Relaxed surfaces of CsSb4Ta14W20 (P4/mmm)

Miller indices refer to the conventional cell with roughly a = 4.6 Å, c = 35.8 Å. A slab's termination, or an adsorbate's site, needn't be the most stable one. Unless it was free, the lattice is the bulk crystal's, which may come from another functional.

A (001) slab (2 Cs, 8 Sb, 28 Ta and 40 W atoms), relaxed in r2SCAN:
78
Lattice="6.4485 0 0 0 6.4485 0 0 0 52.1878" pbc="T T F"
Cs 0 0 8.515
Sb 1.623 1.623 11.435
Sb 4.825 1.623 11.435
Sb 1.623 4.825 11.435
Sb 4.825 4.825 11.435
Ta 0 0 13.336
Ta 3.224 0 13.341
Ta 0 3.224 13.341
Ta 3.224 3.224 13.337
W 1.611 1.611 14.861
W 4.837 1.611 14.861
W 1.611 4.837 14.861
W 4.837 4.837 14.861
Ta 0 0 16.472
Ta 3.224 0 16.471
Ta 0 3.224 16.471
Ta 3.224 3.224 16.471
W 1.612 1.612 18.137
W 4.836 1.612 18.137
W 1.612 4.836 18.137
W 4.836 4.836 18.137
W 0 0 19.648
W 3.224 0 19.649
W 0 3.224 19.649
W 3.224 3.224 19.65
Ta 1.612 1.612 21.294
Ta 4.837 1.612 21.294
Ta 1.612 4.837 21.294
Ta 4.837 4.837 21.294
W 0 0 22.932
W 3.224 0 22.931
W 0 3.224 22.931
W 3.224 3.224 22.93
W 1.612 1.612 24.457
W 4.836 1.612 24.457
W 1.612 4.836 24.457
W 4.836 4.836 24.457
Ta 0 0 26.094
Ta 3.224 0 26.094
Ta 0 3.224 26.094
Ta 3.224 3.224 26.094
W 1.612 1.612 27.731
W 4.837 1.612 27.731
W 1.612 4.837 27.731
W 4.837 4.837 27.731
W 0 0 29.257
W 3.224 0 29.257
W 0 3.224 29.257
W 3.224 3.224 29.256
Ta 1.613 1.613 30.894
Ta 4.836 1.613 30.894
Ta 1.613 4.836 30.894
Ta 4.836 4.836 30.894
W 0 0 32.538
W 3.224 0 32.539
W 0 3.224 32.539
W 3.224 3.224 32.54
W 1.612 1.612 34.051
W 4.837 1.612 34.051
W 1.612 4.837 34.051
W 4.837 4.837 34.051
Ta 0 0 35.717
Ta 3.224 0 35.717
Ta 0 3.224 35.717
Ta 3.224 3.224 35.716
W 1.613 1.613 37.327
W 4.836 1.613 37.327
W 1.613 4.836 37.327
W 4.836 4.836 37.327
Ta 3.224 0 38.847
Ta 0 3.224 38.847
Ta 0 0 38.851
Ta 3.224 3.224 38.852
Sb 1.601 1.601 40.753
Sb 4.848 1.601 40.753
Sb 1.601 4.848 40.753
Sb 4.848 4.848 40.753
Cs 3.224 3.224 43.672

A (100) slab (3 Cs, 12 Sb, 42 Ta and 60 W atoms), relaxed in r2SCAN with the first 39 atoms held:
117
Lattice="4.5598 0 0 0 35.8078 0 0 0 27.7795" pbc="T T F"
Cs 0 0 12.75
Sb 2.28 3.238 12.75
Ta 0 5.145 12.75
W 2.28 6.669 12.75
Ta 0 8.279 12.75
W 2.28 9.945 12.75
W 0 11.457 12.75
Ta 2.28 13.102 12.75
W 0 14.739 12.75
W 2.28 16.265 12.75
Ta 0 17.904 12.75
W 2.28 19.543 12.75
W 0 21.069 12.75
Ta 2.28 22.706 12.75
W 0 24.351 12.75
W 2.28 25.863 12.75
Ta 0 27.529 12.75
W 2.28 29.139 12.75
Ta 0 30.663 12.75
Sb 2.28 32.57 12.75
Sb 0 3.238 15.03
Ta 2.28 5.151 15.03
W 0 6.669 15.03
Ta 2.28 8.278 15.03
W 0 9.945 15.03
W 2.28 11.457 15.03
Ta 0 13.102 15.03
W 2.28 14.739 15.03
W 0 16.265 15.03
Ta 2.28 17.904 15.03
W 0 19.543 15.03
W 2.28 21.069 15.03
Ta 0 22.706 15.03
W 2.28 24.351 15.03
W 0 25.863 15.03
Ta 2.28 27.53 15.03
W 0 29.139 15.03
Ta 2.28 30.657 15.03
Sb 0 32.57 15.03
Sb 2.28 4.263 7.109
Sb 2.28 31.545 7.109
Cs 0 0 7.848
Ta 0 5.417 8.136
Ta 0 30.391 8.136
W 2.28 6.907 8.177
Ta 0 8.43 8.244
Ta 2.28 13.168 8.229
Ta 0 17.904 8.218
Ta 2.28 22.64 8.229
Ta 0 27.378 8.244
W 2.28 28.901 8.177
W 2.28 10.075 8.311
W 0 11.519 8.314
W 0 14.785 8.302
W 2.28 16.268 8.311
W 2.28 19.54 8.311
W 0 21.023 8.302
W 0 24.289 8.314
W 2.28 25.733 8.311
Sb 0 3.377 10.199
Sb 0 32.43 10.199
Ta 2.28 5.173 10.3
Ta 2.28 30.635 10.3
W 0 6.739 10.447
W 0 29.069 10.447
Ta 2.28 8.35 10.491
W 0 9.982 10.499
W 2.28 11.512 10.493
Ta 0 13.132 10.49
W 2.28 14.749 10.485
W 0 16.285 10.482
Ta 2.28 17.904 10.486
W 0 19.523 10.482
W 2.28 21.059 10.485
Ta 0 22.676 10.49
W 2.28 24.296 10.493
W 0 25.826 10.499
Ta 2.28 27.458 10.491
W 2.28 6.754 17.338
Ta 0 8.367 17.286
W 2.28 9.994 17.28
W 0 11.523 17.285
Ta 2.28 13.139 17.288
W 0 14.753 17.294
W 2.28 16.288 17.298
Ta 0 17.904 17.293
W 2.28 19.52 17.298
W 0 21.055 17.294
Ta 2.28 22.669 17.288
W 0 24.285 17.285
W 2.28 25.814 17.28
Ta 0 27.441 17.286
W 2.28 29.054 17.338
Ta 0 5.195 17.478
Ta 0 30.613 17.478
Sb 2.28 3.43 17.608
Sb 2.28 32.378 17.608
Cs 0 0 17.965
Ta 2.28 8.466 19.542
W 0 10.101 19.472
W 2.28 11.539 19.468
W 2.28 14.792 19.479
W 0 16.273 19.47
W 0 19.535 19.47
W 2.28 21.016 19.479
W 2.28 24.269 19.468
W 0 25.707 19.472
Ta 2.28 27.342 19.542
W 0 6.956 19.597
Ta 0 13.18 19.554
Ta 2.28 17.904 19.564
Ta 0 22.628 19.554
W 0 28.852 19.597
Ta 2.28 5.464 19.671
Ta 2.28 30.344 19.671
Sb 0 4.375 20.733
Sb 0 31.433 20.733

A (101) slab (3 Cs, 12 Sb, 42 Ta and 60 W atoms), relaxed in r2SCAN with the first 57 atoms held:
117
Lattice="4.5598 0 0 0 36.097 0 0 0 31.3935" pbc="T T F"
W 0 19.098 12.511
Sb 2.28 2.636 12.713
W 2.28 20.612 12.704
Ta 0 22.236 12.911
Ta 0 4.528 12.954
W 2.28 6.04 13.147
W 2.28 23.868 13.119
W 0 25.367 13.31
Ta 0 7.636 13.35
Ta 2.28 27.021 13.52
W 2.28 9.29 13.561
W 0 28.617 13.723
W 0 10.789 13.752
Ta 2.28 30.123 13.915
Ta 2.28 12.421 13.959
W 0 14.045 14.166
Sb 0 32.021 14.157
W 2.28 15.559 14.359
Ta 0 17.185 14.566
W 2.28 18.81 14.773
Sb 0 2.348 14.975
W 0 20.324 14.966
Ta 2.28 4.246 15.217
Ta 2.28 21.948 15.172
W 0 5.752 15.408
W 0 23.58 15.38
Ta 2.28 7.348 15.612
W 2.28 25.079 15.571
W 0 9.002 15.822
Ta 0 26.733 15.782
W 2.28 10.501 16.013
W 2.28 28.329 15.985
Ta 0 12.133 16.221
Ta 0 29.841 16.178
W 2.28 13.757 16.428
Sb 2.28 31.733 16.419
W 0 15.271 16.621
Ta 2.28 16.897 16.828
Cs 0 34.945 16.828
W 0 18.522 17.035
Sb 2.28 2.06 17.237
W 2.28 20.036 17.227
Ta 0 21.66 17.434
Ta 0 3.952 17.477
W 2.28 23.292 17.642
W 2.28 5.464 17.67
W 0 24.791 17.833
Ta 0 7.06 17.873
Ta 2.28 26.445 18.043
W 2.28 8.714 18.084
W 0 28.041 18.247
W 0 10.213 18.275
Ta 2.28 29.547 18.439
Ta 2.28 11.845 18.483
W 0 13.469 18.689
Sb 0 31.445 18.68
W 2.28 14.983 18.882
Sb 2.28 4.561 7.142
Ta 0 5.468 8.36
W 2.28 6.931 8.649
Ta 0 8.416 8.893
W 2.28 10.024 9.174
W 0 11.446 9.36
Ta 2.28 13.084 9.483
W 0 14.675 9.762
W 2.28 16.143 9.958
Ta 0 17.78 10.07
Sb 0 3.218 10.158
W 2.28 19.396 10.366
Ta 2.28 4.908 10.528
W 0 20.876 10.543
Ta 2.28 22.501 10.684
W 0 6.422 10.857
Sb 2.28 31.616 10.911
W 0 24.148 10.966
Ta 2.28 8.017 11.124
W 2.28 25.597 11.15
W 0 9.631 11.334
Ta 0 27.268 11.314
W 2.28 11.149 11.524
W 2.28 28.814 11.479
Cs 0 35.191 11.636
Ta 0 12.753 11.725
Ta 0 30.318 11.734
W 2.28 14.355 11.922
W 0 15.881 12.112
Ta 2.28 17.485 12.319
Ta 0 16.595 19.075
W 2.28 18.201 19.281
W 0 19.725 19.472
Ta 2.28 3.767 19.666
Ta 2.28 21.328 19.668
W 0 5.283 19.911
W 0 22.932 19.871
Ta 2.28 6.82 20.081
W 2.28 24.45 20.058
W 0 8.488 20.246
Ta 0 26.059 20.273
W 2.28 9.933 20.429
Sb 0 2.51 20.518
W 2.28 27.649 20.532
Ta 0 11.581 20.709
W 2.28 13.206 20.85
Ta 0 29.153 20.877
W 0 14.685 21.028
Sb 2.28 30.862 21.172
Ta 2.28 16.302 21.324
W 0 17.935 21.436
W 2.28 19.405 21.632
Ta 0 20.994 21.913
W 2.28 22.631 22.033
W 0 24.058 22.222
Ta 2.28 25.667 22.498
W 0 27.155 22.757
Cs 0 33.139 22.941
Ta 2.28 28.619 23.014
Sb 0 29.561 24.23

A (101) slab (5 Cs, 20 Sb, 70 Ta and 100 W atoms), relaxed in r2SCAN with the first 57 atoms held:
195
Lattice="4.5598 0 0 0 36.097 0 0 0 40.44" pbc="T T F"
W 0 18.522 17.035
Sb 2.28 2.06 17.237
W 2.28 20.036 17.227
Ta 0 21.66 17.434
Ta 0 3.952 17.477
W 2.28 23.292 17.642
W 2.28 5.464 17.67
W 0 24.791 17.833
Ta 0 7.06 17.873
Ta 2.28 26.445 18.043
W 2.28 8.714 18.084
W 0 28.041 18.247
W 0 10.213 18.275
Ta 2.28 29.547 18.439
Ta 2.28 11.845 18.483
W 0 13.469 18.689
Sb 0 31.445 18.68
W 2.28 14.983 18.882
Ta 0 16.609 19.089
W 2.28 18.234 19.296
Sb 0 1.772 19.498
W 0 19.748 19.489
Ta 2.28 3.67 19.74
Ta 2.28 21.372 19.696
W 0 5.176 19.932
W 0 23.004 19.904
Ta 2.28 6.772 20.135
W 2.28 24.503 20.095
W 0 8.426 20.345
Ta 0 26.157 20.305
W 2.28 9.925 20.536
W 2.28 27.753 20.508
Ta 0 11.557 20.744
Ta 0 29.265 20.701
Sb 2.28 31.157 20.942
W 2.28 13.181 20.951
W 0 14.695 21.144
Ta 2.28 16.321 21.351
Cs 0 34.369 21.351
W 0 17.946 21.558
Sb 2.28 1.484 21.76
W 2.28 19.46 21.751
Ta 0 3.376 22.001
Ta 0 21.084 21.957
W 2.28 4.888 22.193
W 2.28 22.716 22.165
Ta 0 6.485 22.397
W 0 24.215 22.356
W 2.28 8.138 22.607
Ta 2.28 25.869 22.567
W 0 9.637 22.798
W 0 27.465 22.77
Ta 2.28 11.269 23.006
Ta 2.28 28.971 22.962
W 0 12.893 23.213
Sb 0 30.869 23.203
W 2.28 14.407 23.405
Sb 2.28 4.846 6.89
Ta 0 5.685 8.153
W 2.28 7.113 8.542
Ta 0 8.567 8.856
W 2.28 10.129 9.197
W 0 11.534 9.412
Ta 2.28 13.139 9.536
Sb 0 3.381 9.84
W 0 14.701 9.821
W 2.28 16.16 10.01
Ta 0 17.771 10.111
Ta 2.28 5.046 10.3
W 2.28 19.359 10.407
Sb 2.28 31.251 10.446
W 0 20.824 10.586
W 0 6.525 10.732
Ta 2.28 22.422 10.707
W 0 24.023 10.994
Ta 2.28 8.093 11.094
W 2.28 25.447 11.156
Ta 0 27.062 11.252
W 2.28 28.564 11.332
W 0 9.686 11.362
Ta 0 30.045 11.388
Cs 0 35.864 11.515
W 2.28 11.195 11.583
Ta 0 12.785 11.797
W 2.28 14.372 11.991
W 0 15.889 12.175
Sb 2.28 2.872 12.412
Ta 2.28 17.48 12.375
W 0 19.073 12.566
Ta 0 4.589 12.718
W 2.28 20.59 12.762
W 2.28 6.065 13.026
Ta 0 22.183 12.968
W 2.28 23.781 13.168
Ta 0 7.653 13.33
W 0 25.298 13.352
Ta 2.28 26.913 13.517
W 2.28 9.304 13.591
W 0 28.521 13.607
Ta 2.28 30.073 13.588
Sb 0 31.839 13.642
W 0 10.812 13.81
Ta 2.28 12.441 14.034
W 0 14.058 14.235
W 2.28 15.573 14.423
Ta 0 17.185 14.622
Sb 0 2.442 14.837
W 2.28 18.8 14.817
W 0 20.316 15.005
Ta 2.28 4.251 15.119
Ta 2.28 21.93 15.215
W 0 5.724 15.347
W 0 23.562 15.413
Ta 2.28 7.326 15.591
W 2.28 25.075 15.595
W 0 8.983 15.829
Ta 0 26.738 15.787
W 2.28 28.355 15.927
W 2.28 10.491 16.035
Ta 0 29.86 16.05
Sb 2.28 31.606 16.219
Ta 0 12.129 16.253
W 2.28 13.759 16.46
Cs 0 34.848 16.514
W 0 15.275 16.652
Ta 2.28 16.899 16.854
Ta 0 16.031 23.585
W 2.28 17.654 23.788
W 0 19.17 23.979
Sb 0 1.315 24.229
Ta 2.28 20.799 24.187
Ta 2.28 3.071 24.393
W 0 22.437 24.404
W 0 4.575 24.514
W 2.28 23.945 24.61
Ta 2.28 6.192 24.652
W 0 7.857 24.844
Ta 0 25.6 24.846
W 2.28 9.369 25.026
W 2.28 27.203 25.093
Ta 0 11.001 25.224
Ta 0 28.68 25.316
W 2.28 12.615 25.435
W 0 14.131 25.623
Sb 2.28 30.493 25.587
Ta 2.28 15.746 25.818
W 0 17.357 26.017
W 2.28 18.871 26.205
Ta 0 20.487 26.405
Cs 0 33.85 26.353
W 2.28 22.115 26.63
Sb 2.28 1.118 26.81
W 2.28 4.417 26.837
W 0 23.623 26.847
Ta 0 2.869 26.859
Ta 0 6.026 26.923
W 2.28 7.638 27.087
Ta 2.28 25.273 27.106
W 0 9.155 27.271
W 0 26.865 27.412
Ta 2.28 10.752 27.471
W 0 12.343 27.678
Ta 2.28 28.337 27.721
W 2.28 13.859 27.874
Sb 0 30.07 28.018
Ta 0 15.452 28.065
W 2.28 17.042 28.266
W 0 18.558 28.449
Ta 2.28 20.145 28.643
W 0 21.734 28.858
Ta 2.28 2.907 29.071
W 0 4.387 29.113
W 2.28 23.243 29.074
Ta 2.28 5.883 29.191
W 0 7.494 29.287
Ta 0 24.832 29.345
W 2.28 8.916 29.447
Ta 0 10.514 29.735
W 2.28 26.393 29.7
W 2.28 12.11 29.855
Sb 0 1.722 30.034
W 0 13.573 30.033
Ta 0 27.863 30.147
Ta 2.28 15.161 30.33
W 0 16.77 30.431
Sb 2.28 29.561 30.52
W 2.28 18.229 30.62
Ta 0 19.79 30.906
W 2.28 21.394 31.027
W 0 22.803 31.243
Ta 2.28 24.366 31.576
W 0 25.821 31.908
Ta 2.28 27.255 32.263
Cs 0 31.667 32.491
Sb 0 28.092 33.557

A (201) slab (5 Cs, 20 Sb, 70 Ta and 100 W atoms), relaxed in r2SCAN with the first 72 atoms held:
195
Lattice="4.5598 0 0 0 71.7607 0 0 0 27.5507" pbc="T T F"
W 0 19.359 11.707
W 2.28 55.239 11.707
W 2.28 20.881 11.804
W 0 56.762 11.804
Ta 0 22.515 11.908
Ta 2.28 58.395 11.908
W 2.28 24.157 12.013
W 0 60.037 12.013
W 0 25.666 12.109
W 2.28 61.546 12.109
Ta 2.28 27.329 12.215
Ta 0 63.209 12.215
W 0 28.935 12.317
W 2.28 64.815 12.317
Ta 2.28 30.45 12.413
Ta 0 66.336 12.414
Sb 0 32.36 12.535
Sb 2.28 68.24 12.535
Cs 0 71.471 12.741
Sb 2.28 2.941 12.946
Sb 0 38.822 12.946
Ta 0 4.845 13.067
Ta 2.28 40.731 13.068
W 2.28 6.366 13.164
W 0 42.246 13.164
Ta 0 7.972 13.267
Ta 2.28 43.852 13.267
W 2.28 9.635 13.373
W 0 45.516 13.373
W 0 11.144 13.469
W 2.28 47.024 13.469
Ta 2.28 12.786 13.573
Ta 0 48.666 13.573
W 0 14.42 13.677
W 2.28 50.3 13.677
W 2.28 15.942 13.774
W 0 51.823 13.774
Ta 0 17.578 13.878
Ta 2.28 53.458 13.878
W 2.28 19.214 13.982
W 0 55.094 13.982
W 0 20.736 14.079
W 2.28 56.617 14.079
Ta 2.28 22.37 14.183
Ta 0 58.25 14.183
W 0 24.012 14.288
W 2.28 59.892 14.288
W 2.28 25.521 14.384
W 0 61.401 14.384
Ta 0 27.184 14.49
Ta 2.28 63.065 14.49
W 2.28 28.79 14.592
W 0 64.67 14.592
Ta 0 30.311 14.689
Ta 2.28 66.186 14.689
Sb 2.28 32.215 14.81
Sb 0 68.095 14.81
Cs 0 35.446 15.016
Sb 0 2.796 15.222
Sb 2.28 38.677 15.222
Ta 2.28 4.706 15.343
Ta 0 40.58 15.343
W 0 6.221 15.44
W 2.28 42.101 15.44
Ta 2.28 7.827 15.542
Ta 0 43.708 15.542
W 0 9.49 15.648
W 2.28 45.371 15.648
W 2.28 10.999 15.744
W 0 46.88 15.744
Ta 0 12.641 15.848
Ta 2.28 48.521 15.848
Cs 0 1.501 7.223
Sb 2.28 4.489 7.241
Sb 0 40.315 7.333
Ta 0 5.496 8.449
Ta 2.28 41.332 8.466
W 2.28 6.958 8.6
W 0 42.821 8.626
Ta 0 8.455 8.784
Ta 2.28 44.323 8.78
W 0 45.962 8.949
W 2.28 10.088 8.951
W 2.28 47.396 9.049
W 0 11.523 9.053
Ta 2.28 13.167 9.059
Ta 0 49.042 9.062
W 0 14.776 9.246
W 2.28 50.653 9.245
W 2.28 16.254 9.346
Ta 0 17.89 9.347
Sb 2.28 31.761 9.345
W 0 52.131 9.345
Ta 2.28 53.768 9.347
Sb 0 67.591 9.305
W 2.28 19.518 9.544
W 0 55.394 9.543
W 0 21.004 9.632
W 2.28 56.881 9.631
Ta 2.28 22.641 9.662
Ta 0 58.517 9.661
W 0 24.298 9.847
W 2.28 60.175 9.847
W 2.28 25.752 9.939
W 0 61.628 9.937
Ta 0 27.437 9.997
Cs 0 35.465 9.982
Ta 2.28 63.309 9.996
W 2.28 28.986 10.066
W 0 64.852 10.07
Ta 0 30.502 10.223
Ta 2.28 66.377 10.217
Sb 0 3.323 10.425
Sb 2.28 39.149 10.397
Ta 2.28 5.072 10.579
Ta 0 40.927 10.617
W 0 6.602 10.86
W 2.28 42.477 10.867
Ta 2.28 8.208 11.02
Ta 0 44.083 11.021
W 0 9.829 11.136
W 2.28 45.708 11.131
W 2.28 11.357 11.224
W 0 47.235 11.224
Ta 0 12.975 11.324
Ta 2.28 48.853 11.323
W 2.28 14.585 11.423
W 0 50.463 11.423
W 0 16.12 11.516
W 2.28 52 11.515
Ta 2.28 17.737 11.617
Ta 0 53.616 11.617
W 2.28 14.259 15.936
W 0 50.141 15.936
W 0 15.797 16.035
W 2.28 51.679 16.036
Ta 2.28 17.416 16.134
Ta 0 53.299 16.135
W 0 19.033 16.239
W 2.28 54.917 16.24
W 2.28 20.569 16.332
W 0 56.453 16.332
Ta 0 22.176 16.432
Ta 2.28 58.063 16.434
W 2.28 23.792 16.531
W 0 59.681 16.533
W 0 25.319 16.625
W 2.28 61.208 16.625
Ta 2.28 26.942 16.734
Ta 0 62.833 16.735
W 0 28.553 16.907
W 2.28 64.439 16.889
Ta 2.28 30.081 17.145
Ta 0 65.99 17.138
Sb 0 31.771 17.404
Sb 2.28 67.768 17.36
Ta 0 4.654 17.532
Ta 2.28 40.542 17.54
W 2.28 6.167 17.69
W 0 42.075 17.681
Ta 0 7.719 17.76
W 2.28 9.402 17.816
Ta 2.28 43.613 17.763
W 0 45.293 17.821
Cs 0 71.504 17.804
W 0 10.858 17.908
W 2.28 46.743 17.91
Ta 2.28 12.516 18.092
W 0 14.154 18.116
Ta 0 48.4 18.093
W 2.28 50.036 18.116
W 2.28 15.636 18.201
W 0 51.518 18.2
Sb 2.28 3.397 18.416
Ta 0 17.26 18.404
W 2.28 18.896 18.409
Ta 2.28 53.145 18.403
W 0 54.782 18.409
W 0 20.373 18.51
Sb 0 39.349 18.457
W 2.28 56.261 18.51
Ta 2.28 21.982 18.696
W 0 23.624 18.708
Ta 0 57.873 18.694
W 2.28 59.52 18.707
W 2.28 25.053 18.81
W 0 60.954 18.807
Ta 0 26.68 18.987
Ta 2.28 62.592 18.977
W 2.28 28.173 19.139
W 0 64.095 19.129
Ta 0 29.645 19.349
Ta 2.28 65.584 19.29
Sb 0 66.6 20.424
Sb 2.28 30.616 20.518

A (201) slab (5 Cs, 20 Sb, 70 Ta and 100 W atoms), relaxed in r2SCAN with the first 72 atoms held:
195
Lattice="4.5598 0 0 0 71.7607 0 0 0 27.7564" pbc="T T F"
W 0 24.012 11.807
W 2.28 59.892 11.807
W 2.28 25.521 11.903
W 0 61.401 11.903
Ta 0 27.184 12.009
Ta 2.28 63.065 12.009
W 2.28 28.79 12.111
W 0 64.67 12.111
Ta 0 30.311 12.208
Ta 2.28 66.186 12.208
Sb 2.28 32.215 12.329
Sb 0 68.095 12.329
Cs 0 35.446 12.535
Sb 0 2.796 12.741
Sb 2.28 38.677 12.741
Ta 2.28 4.706 12.862
Ta 0 40.58 12.862
W 0 6.221 12.959
W 2.28 42.101 12.959
Ta 2.28 7.827 13.061
Ta 0 43.708 13.061
W 0 9.49 13.167
W 2.28 45.371 13.167
W 2.28 10.999 13.263
W 0 46.88 13.263
Ta 0 12.641 13.367
Ta 2.28 48.521 13.367
W 2.28 14.275 13.471
W 0 50.155 13.471
W 0 15.797 13.568
W 2.28 51.678 13.568
Ta 2.28 17.433 13.672
Ta 0 53.313 13.672
W 0 19.069 13.777
W 2.28 54.949 13.777
W 2.28 20.591 13.874
W 0 56.472 13.874
Ta 0 22.225 13.978
Ta 2.28 58.106 13.978
W 2.28 23.867 14.082
W 0 59.747 14.082
W 0 25.376 14.178
W 2.28 61.256 14.178
Ta 2.28 27.039 14.284
Ta 0 62.919 14.284
W 0 28.645 14.386
W 2.28 64.525 14.386
Ta 2.28 30.16 14.483
Ta 0 66.047 14.483
Sb 0 32.07 14.604
Sb 2.28 67.95 14.604
Cs 0 71.181 14.81
Sb 2.28 2.652 15.016
Sb 0 38.532 15.016
Ta 0 4.555 15.137
Ta 2.28 40.441 15.137
W 2.28 6.076 15.234
W 0 41.957 15.234
Ta 0 7.683 15.336
Ta 2.28 43.562 15.336
W 2.28 9.346 15.442
W 0 45.226 15.442
W 0 10.855 15.538
W 2.28 46.735 15.538
Ta 2.28 12.496 15.643
Ta 0 48.376 15.643
W 0 14.13 15.747
W 2.28 50.01 15.747
W 2.28 15.653 15.844
W 0 51.533 15.844
Ta 0 17.288 15.948
Ta 2.28 53.169 15.948
Sb 0 4.287 7.126
Ta 0 41.357 8.231
Ta 2.28 5.305 8.258
W 0 6.795 8.416
W 2.28 42.743 8.455
Ta 2.28 8.299 8.575
Ta 0 44.24 8.56
W 0 9.936 8.744
W 2.28 45.872 8.721
W 2.28 11.37 8.842
W 0 47.292 8.844
Ta 2.28 48.918 8.847
Ta 0 13.018 8.858
W 2.28 14.629 9.04
W 0 50.528 9.039
W 0 16.109 9.143
Ta 2.28 17.748 9.148
Sb 0 31.544 9.095
W 2.28 52.004 9.14
Ta 0 53.632 9.147
Sb 2.28 67.494 9.136
W 0 19.374 9.352
W 2.28 20.857 9.44
W 2.28 55.26 9.352
W 0 56.74 9.44
Ta 0 22.49 9.462
Ta 2.28 58.375 9.464
W 2.28 24.146 9.644
W 0 60.03 9.645
W 0 25.598 9.73
W 2.28 61.488 9.734
Ta 2.28 27.278 9.788
Ta 0 63.172 9.791
Cs 0 71.234 9.779
W 0 28.817 9.869
W 2.28 64.722 9.862
Ta 2.28 30.35 10.011
Ta 0 66.238 10.019
Sb 0 39.222 10.102
Sb 2.28 3.126 10.188
Ta 0 4.903 10.401
Ta 2.28 40.829 10.419
W 0 42.35 10.637
W 2.28 6.453 10.66
Ta 0 8.057 10.813
Ta 2.28 43.951 10.803
W 2.28 9.683 10.926
W 0 45.581 10.917
W 0 11.211 11.015
W 2.28 47.104 11.013
Ta 2.28 12.829 11.117
Ta 0 48.723 11.121
W 0 14.439 11.218
W 2.28 50.326 11.217
W 2.28 15.975 11.311
W 0 51.861 11.313
Ta 0 17.593 11.416
Ta 2.28 53.478 11.418
W 2.28 19.212 11.516
W 0 55.095 11.517
W 0 20.751 11.617
W 2.28 56.634 11.618
Ta 2.28 22.371 11.715
Ta 0 58.253 11.714
W 2.28 18.896 16.039
W 0 54.776 16.039
W 0 20.433 16.13
W 2.28 56.311 16.129
Ta 2.28 22.042 16.228
Ta 0 57.92 16.228
W 0 23.659 16.327
W 2.28 59.536 16.327
W 2.28 25.186 16.419
W 0 61.064 16.415
Ta 0 26.81 16.53
Ta 2.28 62.685 16.531
W 2.28 28.416 16.683
W 0 64.292 16.69
Ta 0 29.967 16.933
Ta 2.28 65.823 16.971
Sb 0 67.572 17.125
Sb 2.28 31.743 17.155
Ta 2.28 4.455 17.339
Ta 0 40.387 17.327
W 2.28 41.901 17.483
W 0 6.066 17.595
Ta 2.28 7.693 17.575
W 0 9.312 17.629
Cs 0 35.419 17.569
Ta 0 43.453 17.553
W 2.28 45.136 17.612
W 2.28 10.758 17.706
W 0 46.591 17.701
Ta 0 12.407 17.886
W 2.28 14.026 17.925
Ta 2.28 48.253 17.889
W 0 49.889 17.917
Sb 0 3.111 17.966
W 0 15.513 18.011
W 2.28 51.376 18.008
Ta 2.28 17.133 18.209
W 0 18.769 18.215
Sb 2.28 39.127 18.202
Ta 0 53.004 18.207
W 2.28 54.645 18.213
W 2.28 20.247 18.307
W 0 56.123 18.308
Ta 0 21.856 18.493
W 2.28 23.5 18.503
Ta 2.28 57.728 18.493
W 0 59.373 18.499
W 0 24.934 18.601
W 2.28 60.807 18.599
Ta 2.28 26.571 18.771
Ta 0 62.439 18.767
W 0 28.073 18.924
W 2.28 63.937 18.949
Ta 2.28 29.562 19.084
Ta 0 65.4 19.1
Sb 2.28 5.961 19.687
Sb 0 30.577 20.219
Sb 2.28 66.409 20.305
Cs 0 69.401 20.329

A (101) slab (3 Cs, 12 Sb, 42 Ta and 60 W atoms), relaxed in r2SCAN with the first 41 atoms held:
117
Lattice="4.5598 0 0 0 36.097 0 0 0 29.7427" pbc="T T F"
W 2.28 15.559 12.506
Ta 0 17.185 12.713
W 2.28 18.81 12.92
Sb 0 2.348 13.122
W 0 20.324 13.113
Ta 2.28 21.948 13.32
Ta 2.28 4.246 13.364
W 0 23.58 13.528
W 0 5.752 13.556
W 2.28 25.079 13.719
Ta 2.28 7.348 13.759
Ta 0 26.733 13.929
W 0 9.002 13.97
W 2.28 28.329 14.132
W 2.28 10.501 14.16
Ta 0 29.841 14.325
Ta 0 12.133 14.368
W 2.28 13.757 14.575
Sb 2.28 31.733 14.566
W 0 15.271 14.768
Ta 2.28 16.897 14.975
Cs 0 34.945 14.975
W 0 18.522 15.182
Sb 2.28 2.06 15.384
W 2.28 20.036 15.375
Ta 0 3.952 15.625
Ta 0 21.66 15.581
W 2.28 5.464 15.817
W 2.28 23.292 15.789
Ta 0 7.06 16.021
W 0 24.791 15.98
W 2.28 8.714 16.231
Ta 2.28 26.445 16.191
W 0 10.213 16.422
W 0 28.041 16.394
Ta 2.28 11.845 16.63
Ta 2.28 29.547 16.586
W 0 13.469 16.837
Sb 0 31.445 16.828
W 2.28 14.983 17.029
Ta 0 16.609 17.237
Sb 0 4.163 7.62
Ta 0 17.882 8.415
W 2.28 19.471 8.553
W 0 20.896 8.725
Ta 2.28 5.115 8.809
Ta 2.28 22.526 8.833
Sb 2.28 31.426 8.821
W 0 6.588 9.061
W 0 24.104 9.122
Ta 2.28 8.082 9.31
W 2.28 25.536 9.304
Ta 0 27.168 9.439
W 0 9.699 9.587
W 2.28 28.683 9.567
Ta 0 30.162 9.705
W 2.28 11.125 9.765
Ta 0 12.751 9.882
Cs 0 35.64 9.967
W 2.28 14.336 10.135
W 0 15.8 10.307
Ta 2.28 17.411 10.364
Sb 2.28 2.835 10.595
W 0 19.071 10.686
Ta 0 4.584 10.938
W 2.28 20.603 10.873
Ta 0 22.215 11.083
W 2.28 6.118 11.281
W 2.28 23.819 11.287
Ta 0 7.71 11.533
W 0 25.339 11.485
W 2.28 9.322 11.742
Ta 2.28 26.957 11.681
W 0 28.56 11.841
W 0 10.84 11.93
Ta 2.28 30.126 11.892
Sb 0 31.912 12.009
Ta 2.28 12.446 12.132
W 0 14.045 12.328
W 2.28 18.221 17.432
W 0 19.747 17.619
Ta 2.28 21.353 17.816
Sb 0 1.883 17.937
W 0 22.956 18.016
Ta 2.28 3.664 18.056
W 0 5.23 18.113
W 2.28 24.472 18.207
Ta 2.28 6.833 18.265
Ta 0 26.086 18.418
W 0 8.455 18.466
W 2.28 9.972 18.66
W 2.28 27.676 18.669
Ta 0 11.587 18.863
Ta 0 29.208 19.009
W 2.28 13.192 19.057
W 0 14.752 19.339
Sb 2.28 30.958 19.355
Ta 2.28 16.372 19.483
W 0 17.997 19.608
W 2.28 19.452 19.776
Cs 0 34.194 19.99
Ta 0 21.052 20.061
Ta 0 3.626 20.25
W 2.28 22.674 20.182
W 2.28 5.114 20.382
W 0 24.105 20.362
Ta 0 6.62 20.515
W 2.28 8.254 20.641
Ta 2.28 25.718 20.646
W 0 9.666 20.827
W 0 27.21 20.891
Sb 2.28 2.374 21.136
Ta 2.28 11.294 21.086
Ta 2.28 28.682 21.143
W 0 12.869 21.193
W 2.28 14.256 21.299
Sb 0 29.634 22.333
